Relaxed structures from a DFT study of interstitial H in a stack of amorphous Al2O3 between W(110) electrodes with 6.2 more O per nm²

They can include metastable forms and reference structures, such as a clean host or a free molecule. Learned potentials proposed many of the starting structures, and made any amorphous part.

A periodic cell (Al66HO113W80), relaxed in r2SCAN:
260
Lattice="10.3903 0 0 -0.9665 10.9352 0 0.2203 -0.4904 27.9733" pbc="T T T"
W 0.552 2.863 0.047
W 0.181 5.734 0.001
W 5.22 6.961 0.035
W 5.057 9.609 0.008
W 3.17 2.233 0.123
W 5.681 4.17 0.08
W 2.679 7.65 0.071
W 6.561 8.005 2.147
W 8.971 10.067 2.128
W 4.632 0.482 2.197
W 1.981 1.173 2.214
W 9.674 1.885 2.174
W 7.06 2.532 2.209
W 4.368 3.238 2.229
W 1.706 3.945 2.18
W 9.437 4.625 2.16
W 6.794 5.265 2.189
W 1.468 6.667 2.193
W 9.223 7.343 2.169
W 1.24 9.389 2.172
W 6.298 10.723 2.154
W 4.129 5.963 2.252
W 3.892 8.694 2.254
W 0.72 0.108 4.408
W 8.492 0.838 4.43
W 3.211 2.209 4.443
W 0.47 2.94 4.423
W 8.225 3.587 4.443
W 0.254 5.637 4.43
W 7.998 6.309 4.418
W 0.012 8.364 4.423
W 7.75 9.04 4.401
W 5.097 9.722 4.436
W 5.829 1.521 4.456
W 5.596 4.254 4.468
W 2.924 4.941 4.459
W 5.347 6.976 4.458
W 2.669 7.681 4.464
W 2.439 10.398 4.478
H 1.583 1.6 5.079
W 9.211 7.346 6.63
W 6.537 8.015 6.634
W 6.308 10.771 6.633
W 4.63 0.505 6.742
W 9.677 1.887 6.704
W 7.061 2.559 6.691
W 4.37 3.225 6.711
W 1.69 3.925 6.683
W 9.446 4.623 6.698
W 6.796 5.278 6.746
W 4.126 5.975 6.71
W 1.47 6.644 6.668
W 3.867 8.704 6.713
W 1.244 9.406 6.726
W 8.968 10.102 6.68
W 1.979 1.158 6.831
W -0.054 8.327 8.775
W 7.809 9.106 8.752
W 5.27 9.743 8.788
W 8.465 0.982 8.9
W 5.757 1.549 8.922
W 3.166 2.229 8.875
W 5.617 4.164 8.888
W 2.835 4.891 8.852
W 0.147 5.722 8.908
W 7.989 6.447 8.892
W 5.337 7.111 8.901
W 2.576 7.685 8.941
W 0.494 2.871 9.015
W 8.234 3.688 9.004
W 0.739 0.215 9.065
W 2.402 10.301 9.135
O 4.451 5.255 10.142
O 1.808 6.045 10.178
O 9.292 9.47 10.223
O 6.796 0.443 10.253
O 2.148 3.468 10.299
O -0.301 4.215 10.366
O 6.761 6.64 10.435
O 4.218 1.17 10.453
O 10.017 1.373 10.455
O 2.014 -0.166 10.604
O 7.046 3.849 10.571
O 2.689 8.887 10.859
Al 4.404 8.383 10.991
Al 1.094 4.355 11.645
Al 6.925 -0.027 11.925
Al 4.282 5.334 11.873
Al 1.249 9.577 11.937
Al 8.793 9.612 11.933
O 8.625 -0.038 12.207
Al 4.067 1.08 12.242
Al 6.866 6.878 12.221
O 4.935 6.962 12.186
O 8.27 8.001 12.222
O 5.316 9.309 12.22
Al 9.777 1.534 12.32
Al 7.234 3.951 12.412
O 0.794 2.75 12.517
O 5.379 4.192 12.531
O 0.74 7.941 12.477
O 2.718 5.257 12.62
O 7.99 5.559 12.645
O 8.323 2.536 12.717
O 0.339 5.547 12.735
Al 9.471 6.751 12.794
O 5.753 0.866 12.93
O -0.273 10.305 12.867
O 2.426 10.508 12.962
O 3.495 2.509 13.159
Al 1.785 6.692 13.193
Al 5.005 8.229 13.668
O 3.231 8.028 13.835
Al 1.846 2.521 13.885
Al 4.922 3.393 14.093
O 6.45 7.258 14.09
O 9.864 1.163 14.197
O 6.775 3.643 14.298
Al 8.377 2.114 14.501
O 9.311 7.322 14.525
Al 2.495 9.51 14.472
Al 0.697 -0.128 14.725
Al 5.749 0.349 14.678
O 5.37 9.575 14.832
O 2.031 1.085 14.885
O 1.556 6.515 15.04
O 0.885 9.236 15.046
O 4.852 1.913 15.22
O 1.463 3.668 15.218
O 4.112 4.503 15.32
Al 7.727 7.331 15.294
O 7.169 1.153 15.444
O 8.949 3.463 15.524
Al 2.431 5.088 15.564
Al 0.289 7.671 15.591
O 3.298 10.571 15.634
Al 7.497 4.414 15.719
Al 3.337 1.106 16.084
Al 0.064 3.55 16.401
O 7.917 5.96 16.366
O 7.371 8.667 16.411
O -0.778 10.526 16.434
Al 5.675 9.133 16.541
Al 6.12 2.036 16.702
O 6.276 3.776 16.764
Al 4.615 4.268 17.134
O 4.49 8.013 17.128
O 0.196 5.106 17.238
O 9.799 7.775 17.158
O 2.842 5.22 17.31
Al 8.772 9.27 17.35
O 0.11 2.278 17.478
O 4.364 2.318 17.497
O 2.406 0.72 17.57
Al 0.504 0.691 17.934
O 5.37 10.214 17.927
Al 9.105 6.112 17.954
O 7.113 1.712 18.088
Al 3.779 6.746 18.129
O 5.192 5.612 18.198
O 2.419 8.267 18.381
O 8.252 10.529 18.458
Al 1.458 5.251 18.624
Al 3.885 9.345 18.601
O 8.209 4.565 18.676
Al 3.531 1.325 18.762
Al 7.644 0.232 18.928
O 7.837 6.948 19.099
Al 7.704 2.959 19.225
Al 6.636 5.393 19.265
O 0.217 6.422 19.296
Al 1.001 8.062 19.437
O 4.181 -0.115 19.605
O 2.907 6.057 19.572
O -0.048 9.383 19.619
O 0.958 1.086 19.747
O 6.084 3.608 19.747
O 0.914 4.075 19.827
O 4.562 8.258 19.906
O 3.319 2.578 19.959
O 8.47 1.641 20.077
Al 1.571 2.583 20.41
O 6.177 10.526 20.598
Al 0.881 -0.326 20.835
Al 3.348 7.214 20.813
Al -0.185 5.222 20.866
Al 7.865 7.149 20.883
Al 4.835 3.184 20.96
O 6.481 6 20.993
O 1.781 7.995 21.083
Al 5.505 9.015 21.283
Al 4.018 0.062 21.439
O 9.007 4.095 21.421
Al 8.323 0.645 21.491
O 9.459 6.809 21.535
O 3.934 4.543 21.787
O 9.807 -0.29 21.864
O 2.268 0.174 21.918
O 4.837 1.601 21.866
O 7.169 8.472 21.87
O 1.144 5.563 22.034
O 4.003 9.648 22.128
O 1.658 2.763 22.172
O 4.39 7.156 22.249
O 6.167 3.746 22.34
Al 5.397 5.536 22.385
Al 0.717 7.319 22.382
Al 2.324 4.384 22.516
Al 7.919 3.49 22.557
O 7.599 1.715 22.685
Al 8.482 9.152 23.114
O -0.105 8.677 23.196
Al 5.888 2.03 23.282
Al 1.523 1.332 23.395
Al 3.631 8.424 23.506
O 2.169 7.25 23.721
O 5.916 5.846 24.064
O 5.704 0.497 24.25
O 0.013 2.152 24.204
O 7.579 10.427 24.153
O 3.085 1.645 24.272
O 8.037 3.816 24.309
O 2.57 4.537 24.252
O 8.142 7.793 24.349
O 5.291 8.646 24.362
O 2.545 9.667 24.391
O 0.941 -0.07 24.45
O 5.277 3.135 24.634
O -0.102 5.343 24.662
Al 0.789 9.258 24.748
Al 5.944 10.277 24.829
Al 4.067 0.309 24.908
Al 9.715 3.629 24.928
Al 1.584 6.033 24.924
Al 6.506 7.321 24.907
Al 3.537 3.24 24.995
Al 9.758 0.575 25.094
Al 6.497 4.477 25.212
Al 9.214 6.71 25.376
O 0.412 7.6 25.566
O 7.658 5.843 25.861
O 8.669 1.579 26.176
O 5.133 4.888 26.539
O 8.777 10.197 26.547
O 6.875 -0.347 26.601
O 4.264 0.502 26.65
O 2.751 3.017 26.557
O 2.18 5.753 26.599
O 6.338 7.928 26.633
O 1.044 9.687 26.625
O 10.191 3.606 26.671
W 0.241 7.863 27.747
W 8.358 2.938 27.834
W 8.637 0.361 27.868
W 3.219 4.478 27.934
W 8.215 5.78 27.896
W 8.109 8.435 27.918
W 0.883 -0.225 27.964
W 5.951 1.013 27.955
W 2.655 9.776 27.958

A periodic cell (Al66HO113W80), relaxed in r2SCAN:
260
Lattice="10.3903 0 0 -0.9665 10.9352 0 0.2203 -0.4904 27.9733" pbc="T T T"
W 0.18 5.733 -0.001
W 5.22 6.96 0.036
W 5.054 9.609 0.008
W 3.169 2.235 0.124
W 0.546 2.861 0.051
W 5.678 4.169 0.082
W 2.678 7.652 0.07
W 6.56 8.005 2.147
W 8.97 10.068 2.127
W 4.627 0.484 2.199
W 1.981 1.175 2.222
W 9.672 1.885 2.172
W 7.058 2.533 2.211
W 4.362 3.236 2.235
W 1.706 3.948 2.176
W 9.436 4.626 2.158
W 6.793 5.264 2.191
W 1.468 6.669 2.191
W 9.222 7.344 2.168
W 1.238 9.391 2.171
W 6.295 10.723 2.153
W 4.128 5.963 2.251
W 3.891 8.694 2.255
W 0.743 0.111 4.393
W 8.482 0.835 4.426
W 0.499 2.945 4.401
W 8.227 3.584 4.444
W 0.256 5.638 4.427
W 7.997 6.308 4.416
W 0.011 8.365 4.422
W 7.748 9.04 4.401
W 5.095 9.723 4.437
W 5.819 1.522 4.457
W 3.174 2.195 4.455
W 5.593 4.252 4.468
W 2.927 4.944 4.458
W 5.347 6.977 4.458
W 2.669 7.683 4.463
W 2.433 10.408 4.479
H 0.672 1.529 5.59
W 9.213 7.345 6.63
W 6.536 8.015 6.633
W 6.307 10.77 6.635
W 4.634 0.504 6.744
W 9.649 1.894 6.734
W 7.053 2.56 6.691
W 4.37 3.23 6.707
W 1.691 3.926 6.681
W 9.448 4.623 6.691
W 6.798 5.28 6.745
W 4.125 5.974 6.708
W 1.47 6.644 6.667
W 3.866 8.704 6.712
W 1.246 9.407 6.725
W 8.966 10.093 6.684
W 2.01 1.161 6.808
W -0.053 8.326 8.775
W 7.809 9.104 8.753
W 5.271 9.743 8.79
W 8.464 0.979 8.911
W 5.757 1.551 8.923
W 3.168 2.228 8.871
W 5.618 4.165 8.887
W 2.833 4.891 8.851
W 0.147 5.72 8.909
W 7.99 6.446 8.89
W 5.339 7.114 8.901
W 2.577 7.685 8.94
W 0.5 2.872 9.014
W 8.233 3.692 9.007
W 0.746 0.217 9.058
W 2.403 10.301 9.133
O 4.449 5.25 10.141
O 1.807 6.049 10.177
O 9.294 9.474 10.219
O 6.789 0.443 10.257
O 2.153 3.469 10.301
O -0.296 4.212 10.367
O 6.76 6.638 10.433
O 4.215 1.169 10.452
O 10.019 1.369 10.453
O 2.014 -0.168 10.6
O 7.05 3.849 10.575
O 2.69 8.888 10.858
Al 4.404 8.381 10.993
Al 1.097 4.353 11.646
Al 6.925 -0.028 11.927
Al 4.283 5.331 11.872
Al 1.249 9.577 11.934
Al 8.794 9.612 11.93
O 8.625 -0.038 12.205
Al 4.068 1.08 12.241
Al 6.867 6.878 12.219
O 4.935 6.961 12.186
O 8.272 8.001 12.217
O 5.316 9.307 12.221
Al 9.779 1.532 12.32
Al 7.236 3.951 12.414
O 0.796 2.748 12.517
O 5.38 4.192 12.532
O 0.741 7.941 12.476
O 2.718 5.256 12.618
O 7.992 5.56 12.645
O 8.326 2.535 12.717
O 0.34 5.547 12.734
Al 9.472 6.751 12.792
O 5.753 0.865 12.931
O -0.273 10.306 12.864
O 2.426 10.508 12.96
O 3.497 2.509 13.159
Al 1.786 6.691 13.192
Al 5.005 8.228 13.668
O 3.232 8.028 13.833
Al 1.848 2.521 13.885
Al 4.923 3.393 14.094
O 6.452 7.259 14.088
O 9.864 1.16 14.196
O 6.778 3.642 14.299
Al 8.378 2.112 14.501
O 9.311 7.323 14.523
Al 2.495 9.51 14.47
Al 0.698 -0.129 14.725
Al 5.75 0.349 14.679
O 5.371 9.574 14.832
O 2.032 1.085 14.885
O 1.557 6.515 15.039
O 0.885 9.236 15.044
O 4.853 1.913 15.221
O 1.465 3.668 15.217
O 4.113 4.504 15.319
Al 7.728 7.331 15.293
O 7.17 1.153 15.445
O 8.95 3.462 15.525
Al 2.432 5.089 15.564
Al 0.29 7.671 15.59
O 3.298 10.571 15.632
Al 7.499 4.413 15.72
Al 3.338 1.105 16.083
Al 0.066 3.55 16.401
O 7.919 5.96 16.364
O 7.372 8.666 16.411
O -0.777 10.526 16.434
Al 5.676 9.133 16.541
Al 6.121 2.035 16.702
O 6.277 3.776 16.763
Al 4.616 4.268 17.134
O 4.491 8.012 17.127
O 0.197 5.105 17.238
O 9.8 7.775 17.157
O 2.843 5.221 17.31
Al 8.773 9.27 17.349
O 0.114 2.278 17.479
O 4.365 2.318 17.497
O 2.408 0.718 17.569
Al 0.506 0.69 17.933
O 5.371 10.214 17.927
Al 9.106 6.112 17.954
O 7.115 1.712 18.088
Al 3.78 6.746 18.128
O 5.192 5.612 18.198
O 2.42 8.267 18.381
O 8.253 10.529 18.457
Al 1.459 5.251 18.623
Al 3.886 9.345 18.601
O 8.21 4.565 18.675
Al 3.532 1.325 18.762
Al 7.645 0.232 18.928
O 7.838 6.948 19.098
Al 7.705 2.959 19.225
Al 6.637 5.393 19.265
O 0.218 6.422 19.295
Al 1.002 8.062 19.436
O 4.182 -0.115 19.605
O 2.908 6.058 19.572
O -0.047 9.383 19.619
O 0.96 1.086 19.747
O 6.085 3.609 19.746
O 0.914 4.076 19.827
O 4.563 8.259 19.906
O 3.32 2.578 19.959
O 8.471 1.642 20.077
Al 1.572 2.583 20.409
O 6.178 10.526 20.598
Al 0.882 -0.326 20.835
Al 3.349 7.215 20.813
Al -0.185 5.222 20.866
Al 7.866 7.15 20.883
Al 4.836 3.184 20.959
O 6.481 6.001 20.993
O 1.782 7.995 21.083
Al 5.506 9.016 21.283
Al 4.018 0.062 21.439
O 9.008 4.095 21.42
Al 8.325 0.646 21.49
O 9.46 6.809 21.534
O 3.935 4.543 21.786
O 9.807 -0.29 21.863
O 2.269 0.174 21.918
O 4.838 1.601 21.865
O 7.17 8.472 21.87
O 1.145 5.564 22.034
O 4.004 9.649 22.128
O 1.658 2.762 22.171
O 4.39 7.155 22.25
O 6.168 3.746 22.339
Al 5.397 5.536 22.384
Al 0.717 7.32 22.382
Al 2.324 4.384 22.515
Al 7.92 3.491 22.557
O 7.601 1.716 22.684
Al 8.482 9.152 23.114
O -0.105 8.677 23.196
Al 5.89 2.029 23.282
Al 1.523 1.332 23.394
Al 3.631 8.424 23.506
O 2.168 7.251 23.721
O 5.915 5.846 24.065
O 5.704 0.497 24.25
O 0.013 2.152 24.203
O 2.571 4.538 24.25
O 7.579 10.427 24.152
O 3.085 1.645 24.27
O 8.037 3.817 24.308
O 8.141 7.793 24.349
O 0.941 -0.07 24.45
O 5.291 8.646 24.362
O 2.545 9.667 24.392
O 5.28 3.135 24.632
O -0.102 5.343 24.663
Al 0.789 9.258 24.748
Al 5.944 10.276 24.829
Al 4.068 0.31 24.908
Al 9.715 3.628 24.929
Al 1.584 6.032 24.924
Al 6.505 7.321 24.907
Al 3.54 3.24 24.99
Al 9.757 0.575 25.094
Al 6.497 4.477 25.212
Al 9.213 6.709 25.376
O 0.411 7.601 25.566
O 7.657 5.843 25.861
O 8.667 1.579 26.175
O 5.131 4.886 26.54
O 8.777 10.199 26.546
O 6.873 -0.347 26.601
O 4.263 0.504 26.65
O 2.764 3.019 26.553
O 2.182 5.754 26.598
O 6.337 7.928 26.633
O 1.044 9.688 26.624
O 10.189 3.604 26.672
W 0.239 7.863 27.746
W 8.356 2.937 27.835
W 8.635 0.361 27.868
W 3.222 4.479 27.931
W 8.212 5.779 27.897
W 8.108 8.434 27.917
W 0.881 -0.226 27.964
W 5.948 1.013 27.956
W 2.652 9.777 27.957

A periodic cell (Al66HO113W80), relaxed in r2SCAN:
260
Lattice="10.3903 0 0 -0.9665 10.9352 0 0.2203 -0.4904 27.9733" pbc="T T T"
W 0.546 2.863 0.049
W 0.178 5.735 0.001
W 5.219 6.963 0.035
W 5.055 9.61 0.008
W 3.167 2.233 0.123
W 5.68 4.171 0.079
W 2.677 7.652 0.071
W 6.56 8.007 2.147
W 8.971 10.074 2.135
W 4.63 0.484 2.197
W 1.978 1.173 2.222
W 9.668 1.885 2.171
W 7.056 2.533 2.208
W 4.365 3.239 2.226
W 1.704 3.945 2.178
W 9.433 4.628 2.157
W 6.792 5.267 2.188
W 4.128 5.965 2.249
W 1.465 6.669 2.193
W 9.223 7.347 2.171
W 1.239 9.393 2.175
W 6.297 10.724 2.154
W 3.89 8.696 2.255
W 0.742 0.144 4.426
W 8.49 0.834 4.43
W 3.205 2.185 4.428
W 0.456 2.913 4.399
W 8.221 3.586 4.441
W 0.253 5.634 4.428
W 7.998 6.31 4.416
W 0.01 8.373 4.424
W 7.751 9.044 4.403
W 5.094 9.722 4.437
W 5.827 1.521 4.455
W 5.594 4.257 4.467
W 2.927 4.948 4.454
W 5.347 6.978 4.458
W 2.668 7.683 4.464
W 2.429 10.405 4.481
H 1.799 2.48 5.582
W 9.21 7.345 6.63
W 6.535 8.014 6.634
W 6.309 10.775 6.634
W 4.63 0.503 6.742
W 9.677 1.888 6.702
W 7.06 2.559 6.688
W 4.376 3.225 6.714
W 1.685 3.955 6.706
W 9.444 4.623 6.693
W 6.793 5.277 6.744
W 4.125 5.977 6.711
W 1.469 6.65 6.668
W 3.868 8.705 6.712
W 1.243 9.398 6.728
W 8.963 10.1 6.677
W 1.971 1.12 6.814
W -0.06 8.322 8.778
W 7.806 9.106 8.752
W 5.267 9.74 8.788
W 8.461 0.982 8.899
W 5.755 1.548 8.923
W 3.161 2.225 8.865
W 5.613 4.163 8.886
W 2.838 4.895 8.86
W 0.145 5.719 8.909
W 7.988 6.445 8.891
W 5.336 7.111 8.902
W 2.574 7.685 8.943
W 0.487 2.864 9.013
W 8.233 3.69 9.004
W 0.738 0.209 9.065
W 2.398 10.302 9.135
O 4.458 5.255 10.146
O 1.8 6.039 10.186
O 9.286 9.469 10.224
O 6.794 0.442 10.254
O 2.147 3.464 10.293
O 4.211 1.167 10.448
O -0.304 4.21 10.364
O 6.762 6.64 10.434
O 10.017 1.369 10.455
O 2.01 -0.17 10.605
O 7.048 3.842 10.572
O 2.689 8.886 10.861
Al 4.404 8.382 10.993
Al 1.095 4.356 11.641
Al 6.925 -0.027 11.926
Al 4.285 5.333 11.877
Al 1.248 9.575 11.938
Al 8.792 9.611 11.935
O 8.624 -0.038 12.208
Al 4.066 1.079 12.239
Al 6.867 6.877 12.222
O 4.936 6.962 12.188
O 8.27 8 12.224
O 5.317 9.308 12.221
Al 9.778 1.533 12.319
Al 7.235 3.95 12.412
O 0.796 2.75 12.514
O 5.381 4.191 12.533
O 0.739 7.94 12.478
O 2.72 5.256 12.621
O 7.991 5.558 12.644
O 8.324 2.535 12.717
O 0.34 5.545 12.734
Al 9.472 6.75 12.794
O 5.752 0.866 12.928
O -0.274 10.304 12.868
O 2.425 10.508 12.962
O 3.496 2.509 13.157
Al 1.785 6.69 13.193
Al 5.005 8.228 13.668
O 3.232 8.028 13.834
Al 1.846 2.521 13.883
Al 4.923 3.391 14.094
O 6.45 7.257 14.091
O 9.865 1.164 14.196
O 6.777 3.64 14.299
Al 8.377 2.114 14.501
O 9.311 7.32 14.525
Al 2.495 9.509 14.472
Al 0.698 -0.128 14.725
Al 5.749 0.349 14.678
O 5.371 9.575 14.832
O 2.032 1.086 14.885
O 1.557 6.514 15.039
O 0.885 9.235 15.046
O 4.853 1.912 15.22
O 1.464 3.668 15.217
O 4.113 4.502 15.319
Al 7.728 7.33 15.294
O 7.17 1.152 15.444
O 8.95 3.462 15.525
Al 2.432 5.088 15.563
Al 0.29 7.67 15.591
O 3.298 10.571 15.633
Al 7.498 4.413 15.72
Al 3.338 1.105 16.083
Al 0.065 3.55 16.401
O 7.917 5.959 16.366
O 7.371 8.666 16.411
O -0.778 10.527 16.434
Al 5.675 9.133 16.541
Al 6.121 2.034 16.701
O 6.276 3.775 16.764
Al 4.615 4.267 17.134
O 4.49 8.012 17.127
O 0.196 5.106 17.238
O 9.799 7.775 17.158
O 2.842 5.22 17.309
Al 8.772 9.27 17.349
O 0.114 2.278 17.478
O 4.364 2.317 17.497
O 2.407 0.718 17.569
Al 0.506 0.691 17.933
O 5.37 10.213 17.927
Al 9.105 6.112 17.954
O 7.114 1.711 18.087
Al 3.779 6.745 18.127
O 5.192 5.611 18.198
O 2.419 8.267 18.381
O 8.253 10.528 18.457
Al 1.458 5.25 18.623
Al 3.886 9.345 18.601
O 8.21 4.564 18.676
Al 3.531 1.325 18.761
Al 7.644 0.232 18.928
O 7.837 6.947 19.099
Al 7.703 2.959 19.224
Al 6.636 5.392 19.265
O 0.218 6.422 19.296
Al 1.002 8.062 19.436
O 4.181 -0.116 19.605
O 2.907 6.057 19.572
O -0.048 9.383 19.62
O 0.959 1.086 19.747
O 6.085 3.608 19.746
O 0.914 4.075 19.827
O 4.563 8.259 19.906
O 3.319 2.578 19.959
O 8.47 1.642 20.077
Al 1.571 2.583 20.408
O 6.177 10.526 20.598
Al 0.882 -0.326 20.835
Al 3.348 7.214 20.813
Al -0.185 5.222 20.866
Al 7.865 7.149 20.883
Al 4.835 3.184 20.959
O 6.481 6 20.993
O 1.781 7.995 21.083
Al 5.505 9.016 21.283
Al 4.018 0.062 21.438
O 9.008 4.095 21.421
Al 8.324 0.646 21.49
O 9.459 6.809 21.534
O 3.934 4.543 21.786
O 9.807 -0.29 21.864
O 2.269 0.174 21.918
O 4.837 1.601 21.866
O 7.169 8.472 21.87
O 1.145 5.564 22.034
O 4.003 9.649 22.128
O 1.658 2.762 22.171
O 4.389 7.155 22.249
O 6.167 3.746 22.339
Al 5.397 5.536 22.384
Al 0.716 7.32 22.381
Al 2.324 4.384 22.515
Al 7.919 3.491 22.556
O 7.6 1.716 22.685
Al 8.482 9.152 23.114
O -0.105 8.677 23.196
Al 5.889 2.03 23.281
Al 1.523 1.332 23.394
Al 3.631 8.424 23.505
O 2.167 7.251 23.721
O 5.916 5.847 24.064
O 5.704 0.498 24.25
O 0.013 2.152 24.204
O 7.579 10.427 24.153
O 3.084 1.645 24.271
O 8.037 3.818 24.308
O 2.57 4.538 24.251
O 8.141 7.794 24.349
O 5.29 8.646 24.362
O 2.545 9.667 24.392
O 0.941 -0.069 24.45
O 5.279 3.136 24.632
O -0.102 5.344 24.662
Al 0.789 9.258 24.748
Al 5.944 10.277 24.828
Al 4.067 0.309 24.907
Al 9.715 3.63 24.927
Al 1.584 6.033 24.924
Al 6.506 7.321 24.908
Al 3.539 3.241 24.991
Al 9.757 0.575 25.094
Al 6.497 4.478 25.212
Al 9.213 6.711 25.375
O 0.411 7.601 25.567
O 7.657 5.844 25.861
O 8.667 1.579 26.174
O 5.132 4.89 26.539
O 8.777 10.199 26.547
O 6.873 -0.346 26.601
O 4.262 0.502 26.649
O 2.763 3.02 26.555
O 2.181 5.755 26.598
O 6.339 7.93 26.634
O 1.043 9.688 26.625
O 10.189 3.607 26.671
W 0.24 7.866 27.746
W 8.355 2.938 27.832
W 8.635 0.362 27.867
W 3.216 4.479 27.934
W 8.215 5.783 27.896
W 8.11 8.438 27.92
W 0.882 -0.225 27.967
W 5.948 1.014 27.954
W 2.653 9.777 27.958
